Relaxed structures: BaZrO3/SrZrO3 on LaInO3(001)

Each layer is strained to the substrate's lattice, and an alloy is one ordered cell. In a superlattice, the layers' middles were held while the interfaces relaxed.

Bulk SrZrO3, strained in its (001) plane, started from a⁻a⁻c⁻ tilts (SrZrO3), relaxed in r2SCAN:
{"group": "C2/c", "cell": {"a": 10.048, "b": 5.839, "c": 5.839, "beta": 125.52}, "sites": [["O", "4e", 0, 0.168, 0.75], ["O", "8f", 0.205, 0.4999, 0.7049], ["Sr", "4e", 0, 0.2607, 0.25], ["Zr", "4c", 0.25, 0.25, 0]]}
